Relaxed surfaces of ZnBe2Te3 (Cc)

Miller indices refer to the conventional cell with roughly a = 7.1 Å, b = 12.4 Å, c = 7.1 Å, beta = 109.2°. A slab's termination, or an adsorbate's site, needn't be the most stable one. Unless it was free, the lattice is the bulk crystal's, which may come from another functional.

A (13-3) slab (24 Be, 36 Te and 12 Zn atoms), relaxed in r2SCAN+rVV10 with the first 24 atoms held:
72
Lattice="12.2633 0 0 -4.0968 11.5829 0 0 0 24.7064" pbc="T T F"
Te 4.635 10.764 11.215
Be 2.581 3.58 11.303
Be 6.689 3.619 11.326
Zn 10.793 3.643 11.334
Te 4.625 4.905 11.328
Te 0.675 5.147 11.338
Te 8.632 5.123 11.307
Zn -1.506 9.392 11.304
Be 2.595 9.408 11.325
Te -3.618 10.94 11.325
Be 6.713 9.439 11.351
Te 0.654 10.869 11.45
Zn 8.73 0.705 13.346
Te 2.607 2.077 13.257
Be 8.72 6.476 13.345
Te 2.507 8.02 13.349
Be 0.567 0.722 13.367
Be 4.685 0.752 13.393
Te 6.618 2.254 13.368
Be 0.564 6.516 13.369
Zn 4.668 6.539 13.376
Te -1.5 7.802 13.371
Te 6.814 8.043 13.38
Te 10.889 2.182 13.492
Te 4.645 4.968 6.996
Te 0.519 10.816 7.02
Te 0.699 5.253 7.142
Te 8.577 5.258 7.121
Te -3.373 11.018 7.139
Te 4.462 11.012 7.082
Be 2.613 3.994 7.745
Zn 10.765 4.046 7.701
Be -1.464 9.738 7.746
Be 2.526 9.8 7.741
Zn 6.672 9.867 7.704
Be 6.675 3.993 7.759
Be 8.711 0.65 9.203
Be 0.553 0.695 9.233
Zn 4.649 0.69 9.215
Zn 4.623 6.436 9.183
Be 0.588 6.509 9.245
Be 8.704 6.489 9.234
Te -1.492 7.84 9.183
Te 10.757 2 9.256
Te 2.493 2.202 9.299
Te 6.797 2.205 9.325
Te 2.513 8.018 9.311
Te 6.762 7.946 9.406
Te 8.742 4.95 15.295
Te 0.509 5.114 15.377
Be 2.594 9.375 15.421
Te 4.645 10.684 15.403
Te -3.597 10.884 15.39
Te 0.663 10.912 15.391
Zn 2.606 3.52 15.49
Be 6.702 3.597 15.461
Be 10.816 3.627 15.476
Te 4.742 5.054 15.532
Zn -1.456 9.341 15.54
Be 6.703 9.385 15.458
Be 0.588 1.107 16.94
Be 0.59 6.895 16.949
Be 4.655 6.958 16.929
Be 4.661 1.109 16.958
Zn 8.773 1.128 16.983
Zn 8.768 6.874 17.011
Te 2.604 8.036 17.475
Te 6.597 2.346 17.567
Te 10.938 2.372 17.58
Te 6.61 8.147 17.569
Te 2.618 2.072 17.693
Te -1.327 7.994 17.801
